Relaxed structures from a DFT study of the reaction O-SiH3* + H2O + H2O → O-SiH2(OH)* + H2 + H2O (co-reactant's ligand exchange; following O-H* + SiH3(NiPr2) → O-SiH3* + HNiPr2; the grafted Si is bonded to one O of the surface) on α-cristobalite SiO2(101) with 4.9 single silanols per nm²

They can include metastable forms and reference structures, such as a clean host or a free molecule. Learned potentials proposed many of the starting structures, and made any amorphous part.

A slab (H22O66Si33), relaxed in r2SCAN+rVV10 with the first 40 atoms held:
121
Lattice="12.8567 0 0 -2.0524 12.6918 0 0 0 25" pbc="T T F"
H 7.08 2.814 6
H 3.353 5.987 6
H -0.375 9.16 6
H 8.755 12.333 6
H 1.73 0.184 6.474
H 10.859 3.357 6.474
H 7.132 6.53 6.474
H 3.405 9.703 6.474
O 5.86 1.102 7.332
O 2.133 4.275 7.332
O 11.262 7.448 7.332
O 7.535 10.621 7.332
Si 6.589 2.542 7.355
Si 2.862 5.715 7.355
Si -0.866 8.888 7.355
Si 8.264 12.061 7.355
Si 2.254 0.295 7.843
O 9.267 0.518 7.774
Si 11.383 3.467 7.843
O 5.539 3.691 7.774
Si 7.656 6.64 7.843
O 1.812 6.864 7.774
Si 3.929 9.813 7.843
O 10.941 10.037 7.774
O 0 2.816 7.898
O 9.129 5.989 7.898
O 5.402 9.162 7.898
O 1.675 12.335 7.898
Si 5.232 0.017 8.345
O 2.383 1.84 8.29
Si 1.505 3.19 8.345
O 11.512 5.013 8.29
Si 10.634 6.363 8.345
O 7.785 8.186 8.29
Si 6.907 9.536 8.345
O 4.058 11.358 8.29
O 7.806 2.577 8.414
O 4.078 5.75 8.414
O 0.351 8.923 8.414
O 9.481 12.096 8.414
Si 9.105 1.72 8.845
Si 10.776 11.24 8.846
O 10.409 2.674 8.864
Si 5.38 4.892 8.852
O 6.68 5.851 8.862
Si 1.649 8.064 8.854
O 2.952 9.019 8.865
O -0.772 12.188 8.867
O 5.239 0.62 9.849
O 1.548 3.815 9.828
O 10.662 7.016 9.822
O 6.936 10.177 9.822
O 8.901 1.136 10.334
O 10.534 10.669 10.336
O 5.219 4.313 10.351
O 1.448 7.488 10.351
O 9.297 5.281 11.215
O 5.502 8.493 11.232
Si 4.636 0.387 11.331
O 0.2 2.103 11.292
Si 0.938 3.542 11.291
Si 10.038 6.716 11.274
Si 6.281 9.91 11.266
O 1.793 11.663 11.34
O -0.116 4.722 11.626
O 5.266 11.109 11.626
O 3.639 1.598 11.706
O 8.983 7.875 11.672
Si 9.469 1.314 11.838
Si 11.077 10.819 11.848
Si 5.743 4.521 11.872
Si 1.959 7.656 11.879
O 10.933 0.657 11.974
O -0.316 10.151 11.96
O 7.217 3.901 12.086
O 3.437 7.041 12.057
O 9.605 2.871 12.242
O 5.853 6.09 12.243
Si 4.971 7.437 12.348
O 2.067 9.214 12.3
O -1.625 12.358 12.313
O 5.829 0.379 12.427
Si 12.452 1.06 12.374
O 2.112 3.603 12.395
Si 8.766 4.246 12.352
O 11.211 6.74 12.387
O 7.458 9.915 12.375
Si 1.191 10.569 12.366
O 8.446 0.547 12.825
Si 3.44 2.77 12.819
O 4.718 3.753 12.847
Si -0.339 5.858 12.756
O 0.936 6.849 12.841
Si 8.769 9.057 12.751
O 10.058 10.023 12.823
Si 5.122 12.251 12.768
O -0.265 1.762 13.824
O 8.985 4.923 13.819
O 5.102 8.108 13.825
O 1.259 11.181 13.858
H 9.894 4.896 14.151
O -0.697 5.143 14.177
H 5.986 8.126 14.208
O 8.415 8.442 14.227
O 5.084 11.566 14.249
O 3.271 2.182 14.314
H -0.325 4.264 14.318
H 4.485 10.823 14.374
H 2.426 1.776 14.527
H 8.822 7.605 14.473
H 12.189 1.256 14.583
H 6.819 11.234 15.041
H -0.765 10.333 15.168
Si 0.342 11.318 15.214
H 7.919 10.171 15.28
H -0.233 12.679 15.302
O 7.665 11.078 15.49
H 8.83 12.315 15.594
O 11.537 0.341 15.77
H 1.208 11.069 16.386
H 11.196 0.806 16.537

A slab (H22O66Si33), relaxed in r2SCAN+rVV10 with the first 40 atoms held:
121
Lattice="12.8567 0 0 -2.0524 12.6918 0 0 0 25" pbc="T T F"
H 7.08 2.814 6
H 3.353 5.987 6
H -0.375 9.16 6
H 8.755 12.333 6
H 1.73 0.184 6.474
H 10.859 3.357 6.474
H 7.132 6.53 6.474
H 3.405 9.703 6.474
O 5.86 1.102 7.332
O 2.133 4.275 7.332
O 11.262 7.448 7.332
O 7.535 10.621 7.332
Si 6.589 2.542 7.355
Si 2.862 5.715 7.355
Si -0.866 8.888 7.355
Si 8.264 12.061 7.355
Si 2.254 0.295 7.843
O 9.267 0.518 7.774
Si 11.383 3.467 7.843
O 5.539 3.691 7.774
Si 7.656 6.64 7.843
O 1.812 6.864 7.774
Si 3.929 9.813 7.843
O 10.941 10.037 7.774
O 0 2.816 7.898
O 9.129 5.989 7.898
O 5.402 9.162 7.898
O 1.675 12.335 7.898
Si 5.232 0.017 8.345
O 2.383 1.84 8.29
Si 1.505 3.19 8.345
O 11.512 5.013 8.29
Si 10.634 6.363 8.345
O 7.785 8.186 8.29
Si 6.907 9.536 8.345
O 4.058 11.358 8.29
O 7.806 2.577 8.414
O 4.078 5.75 8.414
O 0.351 8.923 8.414
O 9.481 12.096 8.414
Si 9.103 1.72 8.844
Si 10.777 11.24 8.85
O 10.408 2.671 8.865
Si 5.381 4.893 8.85
O 6.68 5.851 8.862
Si 1.648 8.064 8.854
O 2.952 9.019 8.865
O -0.772 12.188 8.865
O 5.254 0.616 9.85
O 1.554 3.805 9.834
O 10.661 7.013 9.823
O 6.938 10.178 9.822
O 8.867 1.135 10.327
O 5.221 4.318 10.35
O 10.546 10.679 10.346
O 1.445 7.487 10.35
O 9.295 5.278 11.218
O 5.494 8.489 11.216
Si 4.638 0.38 11.324
O 0.176 2.106 11.286
Si 0.932 3.533 11.295
Si 10.037 6.713 11.276
Si 6.276 9.904 11.26
O 1.79 11.661 11.329
O -0.11 4.726 11.619
O 5.255 11.1 11.618
O 3.651 1.6 11.691
O 8.983 7.874 11.672
Si 9.449 1.306 11.825
O 10.909 0.638 11.922
Si 5.739 4.528 11.871
Si 1.949 7.657 11.88
Si 11.068 10.84 11.868
O -0.323 10.177 11.999
O 7.211 3.908 12.096
O 3.43 7.045 12.061
O 9.59 2.861 12.234
O 5.845 6.095 12.251
Si 4.964 7.443 12.341
O 2.056 9.215 12.297
O -1.654 12.378 12.336
O 5.815 0.368 12.443
Si 12.409 1.072 12.37
O 2.099 3.583 12.411
Si 8.765 4.242 12.353
O 11.209 6.735 12.389
O 7.446 9.906 12.377
Si 1.194 10.579 12.373
O 8.43 0.541 12.823
Si 3.433 2.76 12.809
O 4.708 3.757 12.837
Si -0.341 5.851 12.758
O 0.931 6.849 12.845
Si 8.763 9.055 12.751
O 10.045 10.028 12.827
Si 5.115 12.235 12.766
O 12.456 1.811 13.8
O 8.991 4.911 13.822
O 5.103 8.137 13.81
O 1.306 11.202 13.857
H 9.901 4.881 14.149
O -0.698 5.125 14.172
H 5.987 8.132 14.196
O 8.408 8.433 14.226
O 5.071 11.536 14.241
O 3.173 2.151 14.282
H -0.348 4.233 14.297
H 4.567 10.718 14.315
H 8.817 7.596 14.467
H 12.146 1.279 14.58
H 3.87 1.635 14.692
H 6.828 11.24 15.043
H -0.917 10.888 15.094
H 7.918 10.17 15.29
Si 0.519 11.183 15.302
O 7.665 11.076 15.506
H 8.874 12.295 15.621
O 11.611 0.291 15.79
H 0.691 12.507 15.937
H 1.128 10.142 16.164
H 11.343 0.717 16.607

A slab (H22O66Si33), relaxed in r2SCAN+rVV10 with the first 40 atoms held:
121
Lattice="12.8567 0 0 -2.0524 12.6918 0 0 0 25" pbc="T T F"
H 7.08 2.814 6
H 3.353 5.987 6
H -0.375 9.16 6
H 8.755 12.333 6
H 1.73 0.184 6.474
H 10.859 3.357 6.474
H 7.132 6.53 6.474
H 3.405 9.703 6.474
O 5.86 1.102 7.332
O 2.133 4.275 7.332
O 11.262 7.448 7.332
O 7.535 10.621 7.332
Si 6.589 2.542 7.355
Si 2.862 5.715 7.355
Si -0.866 8.888 7.355
Si 8.264 12.061 7.355
Si 2.254 0.295 7.843
O 9.267 0.518 7.774
Si 11.383 3.467 7.843
O 5.539 3.691 7.774
Si 7.656 6.64 7.843
O 1.812 6.864 7.774
Si 3.929 9.813 7.843
O 10.941 10.037 7.774
O 0 2.816 7.898
O 9.129 5.989 7.898
O 5.402 9.162 7.898
O 1.675 12.335 7.898
Si 5.232 0.017 8.345
O 2.383 1.84 8.29
Si 1.505 3.19 8.345
O 11.512 5.013 8.29
Si 10.634 6.363 8.345
O 7.785 8.186 8.29
Si 6.907 9.536 8.345
O 4.058 11.358 8.29
O 7.806 2.577 8.414
O 4.078 5.75 8.414
O 0.351 8.923 8.414
O 9.481 12.096 8.414
Si 9.105 1.72 8.846
Si 10.779 11.239 8.846
O 10.408 2.673 8.865
Si 5.378 4.892 8.855
O 6.68 5.849 8.863
Si 1.647 8.064 8.851
O 2.953 9.017 8.866
O -0.772 12.19 8.865
O 5.25 0.629 9.844
O 1.558 3.827 9.821
O 10.645 7.009 9.827
O 6.943 10.165 9.829
O 8.904 1.132 10.335
O 1.423 7.49 10.344
O 10.565 10.665 10.338
O 5.202 4.324 10.357
Si 4.637 0.377 11.316
O 0.182 2.12 11.258
Si 0.93 3.552 11.275
O 9.292 5.292 11.257
Si 10.041 6.725 11.294
O 5.518 8.48 11.258
Si 6.315 9.887 11.282
O 1.833 11.635 11.311
O -0.117 4.731 11.61
O 3.619 1.569 11.691
O 9.002 7.894 11.707
O 5.297 11.085 11.652
Si 9.467 1.314 11.841
Si -1.747 10.845 11.849
Si 5.725 4.501 11.883
Si 1.961 7.636 11.863
O 10.934 0.663 11.987
O 3.44 7.006 11.985
O -0.285 10.178 11.993
O 7.202 3.88 12.067
O 9.59 2.869 12.246
O 5.826 6.06 12.302
O 2.089 9.19 12.301
O -1.599 12.394 12.276
O 5.831 0.392 12.416
Si 12.457 1.079 12.353
O 2.101 3.592 12.385
Si 8.743 4.241 12.368
O 11.232 6.747 12.386
Si 4.958 7.416 12.352
O 7.486 9.9 12.393
Si 1.238 10.561 12.366
O 8.446 0.531 12.823
Si 3.414 2.738 12.804
O 4.71 3.698 12.847
Si -0.331 5.854 12.758
O 0.955 6.833 12.843
Si 8.823 9.08 12.794
O 10.087 10.077 12.834
Si 5.112 12.246 12.756
O -0.243 1.791 13.8
O 5.139 8.028 13.847
O 1.377 11.197 13.839
O 8.892 4.882 13.852
H 4.836 8.925 14.019
H 9.79 5.011 14.181
O -0.674 5.121 14.17
O 4.967 11.488 14.204
O 3.192 2.111 14.281
H -0.374 4.208 14.258
O 8.665 8.526 14.317
H 12.145 1.326 14.549
H 2.276 1.91 14.502
H 8.074 7.778 14.453
H 4.33 11.85 14.826
H 6.834 11.158 15.005
H -0.444 12.392 15.193
H 8.002 10.184 15.264
Si 0.716 11.479 15.311
O 7.668 11.065 15.486
H 8.738 12.409 15.558
O 11.359 0.507 15.717
H 0.277 10.201 15.918
H 1.767 12.096 16.153
H 10.89 1.026 16.374

A slab (H22O66Si33), relaxed in r2SCAN+rVV10 with the first 40 atoms held:
121
Lattice="12.8567 0 0 -2.0524 12.6918 0 0 0 25" pbc="T T F"
H 7.08 2.814 6
H 3.353 5.987 6
H -0.375 9.16 6
H 8.755 12.333 6
H 1.73 0.184 6.474
H 10.859 3.357 6.474
H 7.132 6.53 6.474
H 3.405 9.703 6.474
O 5.86 1.102 7.332
O 2.133 4.275 7.332
O 11.262 7.448 7.332
O 7.535 10.621 7.332
Si 6.589 2.542 7.355
Si 2.862 5.715 7.355
Si -0.866 8.888 7.355
Si 8.264 12.061 7.355
Si 2.254 0.294 7.843
O 9.266 0.518 7.774
Si 11.383 3.467 7.843
O 5.539 3.691 7.774
Si 7.656 6.64 7.843
O 1.812 6.864 7.774
Si 3.929 9.813 7.843
O 10.942 10.037 7.774
O 0 2.816 7.898
O 9.129 5.989 7.898
O 5.402 9.162 7.898
O 1.675 12.335 7.898
Si 5.232 0.017 8.345
O 2.383 1.84 8.29
Si 1.505 3.19 8.345
O 11.512 5.013 8.29
Si 10.634 6.363 8.345
O 7.785 8.186 8.29
Si 6.907 9.536 8.345
O 4.058 11.358 8.29
O 7.806 2.577 8.414
O 4.078 5.75 8.414
O 0.351 8.923 8.414
O 9.48 12.096 8.414
Si 9.1 1.719 8.846
Si 5.376 4.895 8.843
Si 1.653 8.067 8.849
O 10.409 2.667 8.867
O 6.682 5.844 8.865
O 2.953 9.024 8.863
Si 10.776 11.238 8.855
O -0.774 12.189 8.865
O 5.268 0.637 9.838
O 10.698 6.975 9.839
O 6.959 10.191 9.815
O 1.52 3.779 9.852
O 8.847 1.14 10.329
O 5.149 4.324 10.332
O 1.49 7.488 10.347
O 10.554 10.678 10.355
O 5.582 8.449 11.19
Si 4.652 0.369 11.303
Si 0.934 3.528 11.334
O 9.32 5.261 11.259
Si 10.082 6.685 11.3
Si 6.328 9.884 11.261
O 1.784 11.664 11.261
O 0.167 2.105 11.376
O 9.036 7.865 11.648
O 5.276 11.046 11.64
O 3.657 1.578 11.691
O -0.076 4.729 11.712
Si 9.406 1.28 11.835
Si 5.747 4.499 11.822
O 10.877 0.625 11.912
O 7.208 3.83 11.907
Si 2.02 7.688 11.864
Si 11.083 10.818 11.88
O -0.295 10.181 11.991
O 3.498 7.075 12.069
O 5.89 6.053 12.24
O 9.567 2.826 12.287
Si 8.719 4.205 12.333
Si 5.047 7.427 12.333
O 2.112 9.249 12.268
Si 1.224 10.594 12.338
O -1.664 12.362 12.349
O 5.819 0.346 12.422
Si 12.366 1.024 12.393
O 2.136 3.57 12.421
O 11.239 6.703 12.433
O 7.501 9.892 12.372
O 8.404 0.495 12.828
Si 3.472 2.746 12.791
O 4.749 3.732 12.83
Si -0.267 5.899 12.82
O 0.998 6.902 12.831
Si 8.798 9.012 12.764
O 10.082 9.991 12.847
Si 5.09 12.176 12.787
O 8.797 4.876 13.807
O 5.243 8.13 13.792
O 1.337 11.26 13.798
O 12.363 1.608 13.911
H 6.144 8.112 14.145
H 11.594 2.118 14.235
O 8.421 8.314 14.188
O 4.884 11.485 14.237
O 3.228 2.155 14.289
O -0.459 5.285 14.308
H 4.936 10.523 14.277
H 8.787 7.437 14.35
H 9.275 4.34 14.469
H 3.873 1.538 14.648
H 0.268 4.722 14.7
H 0.621 2.679 14.949
H 11.26 4.172 14.912
O 10.663 3.428 15.168
H 1.934 3.3 15.364
O 0.981 3.436 15.447
Si 1.707 11.208 15.386
H 2.657 10.112 15.676
H 2.312 12.512 15.759
H 10.794 3.306 16.114
H 0.464 11.018 16.169

A slab (H18O64Si33), relaxed in r2SCAN+rVV10 with the first 40 atoms held:
115
Lattice="12.8567 0 0 -2.0524 12.6918 0 0 0 25" pbc="T T F"
H 7.08 2.814 6
H 3.353 5.987 6
H -0.375 9.16 6
H 8.755 12.333 6
H 1.73 0.184 6.474
H 10.859 3.357 6.474
H 7.132 6.53 6.474
H 3.405 9.703 6.474
O 5.86 1.102 7.332
O 2.133 4.275 7.332
O 11.262 7.448 7.332
O 7.535 10.621 7.332
Si 6.589 2.542 7.355
Si 2.862 5.715 7.355
Si -0.866 8.888 7.355
Si 8.264 12.061 7.355
Si 2.254 0.294 7.843
O 9.266 0.518 7.774
Si 11.383 3.467 7.843
O 5.539 3.691 7.774
Si 7.656 6.64 7.843
O 1.812 6.864 7.774
Si 3.929 9.813 7.843
O 10.942 10.037 7.774
O 0 2.816 7.898
O 9.129 5.989 7.898
O 5.402 9.162 7.898
O 1.675 12.335 7.898
Si 5.232 0.017 8.345
O 2.383 1.84 8.29
Si 1.505 3.19 8.345
O 11.512 5.013 8.29
Si 10.634 6.363 8.345
O 7.785 8.186 8.29
Si 6.907 9.536 8.345
O 4.058 11.358 8.29
O 7.806 2.577 8.414
O 4.078 5.75 8.414
O 0.351 8.923 8.414
O 9.48 12.096 8.414
Si 10.778 11.239 8.846
Si 9.106 1.718 8.853
O 10.408 2.673 8.863
Si 5.378 4.894 8.851
O 6.68 5.848 8.864
Si 1.648 8.064 8.851
O 2.952 9.019 8.865
O -0.773 12.191 8.865
O 5.245 0.634 9.84
O 1.547 3.83 9.824
O 10.644 7.005 9.825
O 6.949 10.166 9.827
O 8.915 1.138 10.348
O 1.435 7.491 10.346
O 10.57 10.663 10.338
O 5.186 4.326 10.351
O 0.102 2.142 11.212
Si 4.618 0.397 11.305
Si 0.88 3.561 11.263
O 9.243 5.344 11.286
Si 10.013 6.767 11.291
O 5.468 8.538 11.265
Si 6.298 9.929 11.278
O 1.791 11.665 11.313
O -0.14 4.758 11.61
O 5.3 11.157 11.6
O 3.603 1.601 11.661
O 9.001 7.971 11.65
Si 9.429 1.346 11.871
Si 5.7 4.537 11.872
Si 1.952 7.655 11.87
Si 11.083 10.859 11.857
O 3.428 7.032 12.033
O -0.31 10.201 12.045
O 10.9 0.715 12.076
O 7.162 3.896 12.079
O 9.551 2.909 12.243
O -1.611 12.423 12.241
Si 12.44 1.097 12.342
O 5.815 6.097 12.268
O 2.073 9.216 12.287
O 5.792 0.416 12.42
O 2.032 3.554 12.399
Si 8.701 4.278 12.385
O 11.206 6.781 12.382
Si 4.953 7.458 12.362
O 7.447 9.917 12.41
Si 1.222 10.582 12.37
O 8.397 0.568 12.845
Si 3.388 2.763 12.771
O 4.655 3.759 12.836
Si -0.359 5.887 12.755
O 0.931 6.862 12.84
Si 8.793 9.1 12.803
O 10.049 10.118 12.841
Si 5.08 12.263 12.761
O -0.229 1.787 13.808
O 8.818 4.894 13.878
O 5.175 8.045 13.86
O 1.396 11.212 13.853
H 5.048 8.986 14.023
H 0.622 1.651 14.24
O 3.104 2.113 14.24
H 9.698 5.095 14.215
O -0.7 5.172 14.174
O 4.872 11.491 14.183
H -0.418 4.258 14.286
O 8.677 8.461 14.279
H 7.926 7.888 14.459
H 3.989 11.557 14.557
H 3.849 1.998 14.833
H -0.642 12.263 15.018
Si 0.593 11.484 15.259
H 0.254 10.198 15.909
H 1.511 12.259 16.129

A slab (H18O64Si33), relaxed in r2SCAN+rVV10 with the first 40 atoms held:
115
Lattice="12.8567 0 0 -2.0524 12.6918 0 0 0 25" pbc="T T F"
H 7.08 2.814 6
H 3.353 5.987 6
H -0.375 9.16 6
H 8.755 12.333 6
H 1.73 0.184 6.474
H 10.859 3.357 6.474
H 7.132 6.53 6.474
H 3.405 9.703 6.474
O 5.86 1.102 7.332
O 2.133 4.275 7.332
O 11.262 7.448 7.332
O 7.535 10.621 7.332
Si 6.589 2.542 7.355
Si 2.862 5.715 7.355
Si -0.866 8.888 7.355
Si 8.264 12.061 7.355
Si 2.254 0.294 7.843
O 9.266 0.518 7.774
Si 11.383 3.467 7.843
O 5.539 3.691 7.774
Si 7.656 6.64 7.843
O 1.812 6.864 7.774
Si 3.929 9.813 7.843
O 10.942 10.037 7.774
O 0 2.816 7.898
O 9.129 5.989 7.898
O 5.402 9.162 7.898
O 1.675 12.335 7.898
Si 5.232 0.017 8.345
O 2.383 1.84 8.29
Si 1.505 3.19 8.345
O 11.512 5.013 8.29
Si 10.634 6.363 8.345
O 7.785 8.186 8.29
Si 6.907 9.536 8.345
O 4.058 11.358 8.29
O 7.806 2.577 8.414
O 4.078 5.75 8.414
O 0.351 8.923 8.414
O 9.48 12.096 8.414
Si 9.101 1.719 8.849
Si 5.379 4.894 8.848
O 10.409 2.669 8.866
O 6.682 5.848 8.863
Si 1.652 8.067 8.851
O 2.953 9.021 8.864
Si 10.775 11.238 8.855
O -0.774 12.189 8.865
O 5.25 0.636 9.839
O 1.539 3.793 9.842
O 10.683 6.986 9.833
O 6.949 10.188 9.816
O 8.857 1.159 10.34
O 5.185 4.325 10.344
O 10.545 10.669 10.348
O 1.475 7.492 10.353
O 9.282 5.255 11.22
O 5.525 8.48 11.196
Si 4.625 0.396 11.308
O 0.135 2.118 11.322
Si 0.916 3.533 11.305
Si 10.035 6.687 11.275
Si 6.296 9.904 11.257
O 1.758 11.686 11.286
O -0.113 4.739 11.636
O 8.992 7.863 11.634
O 5.263 11.085 11.621
O 3.638 1.616 11.681
O 10.877 0.644 11.94
Si 9.409 1.296 11.854
Si 5.715 4.524 11.859
Si 1.983 7.698 11.876
Si 11.058 10.818 11.878
O 7.181 3.877 12.042
O -0.319 10.185 12.003
O 3.457 7.086 12.101
O 5.854 6.087 12.249
O 9.559 2.85 12.301
Si 8.721 4.229 12.346
Si 5.006 7.457 12.345
O 2.072 9.256 12.283
O -1.689 12.361 12.339
O 5.8 0.377 12.419
Si 12.381 1.048 12.384
O 2.077 3.578 12.428
O 11.19 6.684 12.413
O 7.466 9.896 12.372
Si 1.195 10.612 12.357
O 8.388 0.52 12.832
Si 3.421 2.758 12.812
O 4.684 3.771 12.838
Si -0.306 5.885 12.759
O 0.95 6.897 12.836
Si 8.763 9.013 12.754
O 10.052 9.983 12.835
Si 5.07 12.204 12.78
O 8.875 4.944 13.808
O 5.207 8.165 13.802
O 1.304 11.261 13.82
O 12.446 1.637 13.889
H 12.395 2.586 14.03
O -0.528 5.161 14.21
H 6.11 8.15 14.152
O 8.392 8.305 14.175
O 4.855 11.496 14.22
O 3.167 2.15 14.286
H 9.681 4.751 14.296
H 8.713 7.406 14.305
H 4.925 10.536 14.257
H 3.839 1.59 14.684
H 0.174 5.257 14.858
Si 1.691 11.278 15.405
H 2.611 10.165 15.73
H 2.344 12.573 15.718
H 0.452 11.155 16.205

A slab (H18O65Si33), relaxed in r2SCAN+rVV10 with the first 40 atoms held:
116
Lattice="12.8567 0 0 -2.0524 12.6918 0 0 0 25" pbc="T T F"
H 7.08 2.814 6
H 3.353 5.987 6
H -0.375 9.16 6
H 8.755 12.333 6
H 1.73 0.184 6.474
H 10.859 3.357 6.474
H 7.132 6.53 6.474
H 3.405 9.703 6.474
O 5.86 1.102 7.332
O 2.133 4.275 7.332
O 11.262 7.448 7.332
O 7.535 10.621 7.332
Si 6.589 2.542 7.355
Si 2.862 5.715 7.355
Si -0.866 8.888 7.355
Si 8.264 12.061 7.355
Si 2.254 0.294 7.843
O 9.266 0.518 7.774
Si 11.383 3.467 7.843
O 5.539 3.691 7.774
Si 7.656 6.64 7.843
O 1.812 6.864 7.774
Si 3.929 9.813 7.843
O 10.942 10.037 7.774
O 0 2.816 7.898
O 9.129 5.989 7.898
O 5.402 9.162 7.898
O 1.675 12.335 7.898
Si 5.232 0.017 8.345
O 2.383 1.84 8.29
Si 1.505 3.19 8.345
O 11.512 5.013 8.29
Si 10.634 6.363 8.345
O 7.785 8.186 8.29
Si 6.907 9.536 8.345
O 4.058 11.358 8.29
O 7.806 2.577 8.414
O 4.078 5.75 8.414
O 0.351 8.923 8.414
O 9.48 12.096 8.414
Si 9.104 1.719 8.847
Si 5.377 4.893 8.85
Si 1.649 8.067 8.85
Si 10.776 11.237 8.848
O 10.409 2.672 8.865
O 6.681 5.847 8.864
O 2.954 9.018 8.865
O -0.776 12.191 8.865
O 5.263 0.631 9.842
O 1.543 3.814 9.833
O 10.66 6.992 9.833
O 6.95 10.172 9.824
O 8.899 1.139 10.339
O 5.177 4.323 10.345
O 1.445 7.5 10.349
O 10.553 10.647 10.331
O 5.521 8.494 11.249
Si 4.643 0.369 11.31
O 0.12 2.148 11.285
Si 0.92 3.553 11.292
O 9.277 5.302 11.275
Si 10.034 6.731 11.296
Si 6.318 9.904 11.278
O 1.798 11.651 11.277
O -0.106 4.751 11.643
O 5.289 11.101 11.623
O 3.643 1.578 11.688
O 9.012 7.919 11.671
Si 9.45 1.323 11.847
Si 11.101 10.817 11.844
Si 5.719 4.506 11.86
Si 1.988 7.684 11.862
O 10.913 0.665 12
O 7.183 3.85 12.014
O 3.455 7.037 12.017
O -0.288 10.157 11.966
O -1.607 12.379 12.232
Si 12.444 1.044 12.345
O 9.586 2.88 12.253
O 5.845 6.065 12.269
O 2.11 9.237 12.293
O 5.814 0.348 12.432
O 2.086 3.557 12.407
Si 8.709 4.237 12.36
O 11.216 6.722 12.405
Si 4.989 7.428 12.35
O 7.482 9.909 12.394
Si 1.219 10.587 12.353
O 8.424 0.553 12.833
Si 3.424 2.738 12.801
O 4.696 3.733 12.839
Si -0.298 5.899 12.762
O 0.964 6.902 12.845
Si 8.81 9.072 12.803
O 10.088 10.056 12.837
Si 5.117 12.227 12.771
O 5.214 8.024 13.846
O 1.321 11.246 13.811
O -0.2 1.575 13.871
O 8.763 4.854 13.858
H 4.925 8.924 14.033
H -0.322 2.507 14.076
O -0.508 5.13 14.189
H 9.611 5.15 14.201
O 4.973 11.471 14.207
O 3.14 2.127 14.274
O 8.649 8.448 14.285
H 7.831 7.975 14.464
H 3.862 1.71 14.751
H 1.073 0.347 14.873
H 5.609 11.707 14.885
H -0.123 5.528 14.972
Si 0.779 11.639 15.302
O -0.733 12.211 15.308
H 1.769 12.613 15.831
H 0.754 10.424 16.139
